Relaxed crystal structures

Zn2NF (Pna21), relaxed in r2SCAN+rVV10:
{"group": "Pna2_1", "cell": {"a": 5.901, "b": 6.542, "c": 5.404}, "sites": [["Zn", "4a", 0.0462, 0.0919, 0], ["Zn", "4a", 0.086, 0.6539, 0.0702], ["N", "4a", 0.1073, 0.1253, 0.6597], ["F", "4a", 0.085, 0.6262, 0.6606]]}

Zn2NF (P41212), relaxed in r2SCAN+rVV10:
{"group": "P4_12_12", "cell": {"a": 5.824, "c": 6.473}, "sites": [["Zn", "8b", 0.3512, 0.2807, 0.7825], ["N", "4a", 0.1677, 0.1677, 0], ["F", "4a", 0.8001, 0.8001, 0]]}

Zn2NCl (I-42d), relaxed in r2SCAN+rVV10:
{"group": "I-42d", "cell": {"a": 5.184, "c": 9.632}, "sites": [["Zn", "8d", 0.13, 0.25, 0.125], ["N", "4a", 0, 0, 0], ["Cl", "4b", 0, 0, 0.5]]}

Zn2NF (I-42d), relaxed in r2SCAN+rVV10:
{"group": "I-42d", "cell": {"a": 4.604, "c": 9.805}, "sites": [["Zn", "8d", 0.1887, 0.25, 0.125], ["N", "4a", 0, 0, 0], ["F", "4b", 0, 0, 0.5]]}

Zn2NF (P212121), relaxed in r2SCAN+rVV10:
{"group": "P2_12_12_1", "cell": {"a": 5.943, "b": 5.724, "c": 6.427}, "sites": [["Zn", "4a", 0.606, 0.296, 0.9152], ["Zn", "4a", 0.5003, 0.3355, 0.3426], ["N", "4a", 0.4186, 0.1463, 0.1139], ["F", "4a", 0.969, 0.8536, 0.117]]}

Zn2NCl (Ima2), relaxed in r2SCAN+rVV10:
{"group": "Ima2", "cell": {"a": 5.989, "b": 7.777, "c": 5.763}, "sites": [["Zn", "4a", 0, 0, 0.918], ["Zn", "4b", 0.25, 0.3387, 0.8198], ["N", "4b", 0.25, 0.1301, -0.0102], ["Cl", "4b", 0.25, 0.6124, -0.0005]]}

Zn2NF (Pmc21), relaxed in r2SCAN+rVV10:
{"group": "Pmc2_1", "cell": {"a": 3.451, "b": 5.464, "c": 5.427}, "sites": [["Zn", "2a", 0, 0.4057, 0], ["Zn", "2b", 0.5, 0.8329, 0.9013], ["N", "2a", 0, 0.2894, 0.3281], ["F", "2b", 0.5, 0.7937, 0.3302]]}

Zn2NF (Pmc21), relaxed in r2SCAN+rVV10:
{"group": "Pmc2_1", "cell": {"a": 3.451, "b": 10.586, "c": 5.696}, "sites": [["Zn", "2a", 0, 0.0201, 0], ["Zn", "2a", 0, 0.4673, 0.3823], ["Zn", "2b", 0.5, 0.1843, 0.2686], ["Zn", "2b", 0.5, 0.3203, 0.7426], ["N", "2a", 0, 0.1114, 0.2836], ["N", "2a", 0, 0.3888, 0.6806], ["F", "2b", 0.5, 0.1407, 0.8502], ["F", "2b", 0.5, 0.3683, 0.1949]]}

Zn2NF (Pmc21), relaxed in r2SCAN:
{"group": "Pmc2_1", "cell": {"a": 3.469, "b": 5.363, "c": 5.861}, "sites": [["Zn", "2a", 0, 0.4411, 0], ["Zn", "2b", 0.5, 0.8512, 0.8132], ["N", "2a", 0, 0.2895, 0.2924], ["F", "2b", 0.5, 0.7791, 0.3569]]}
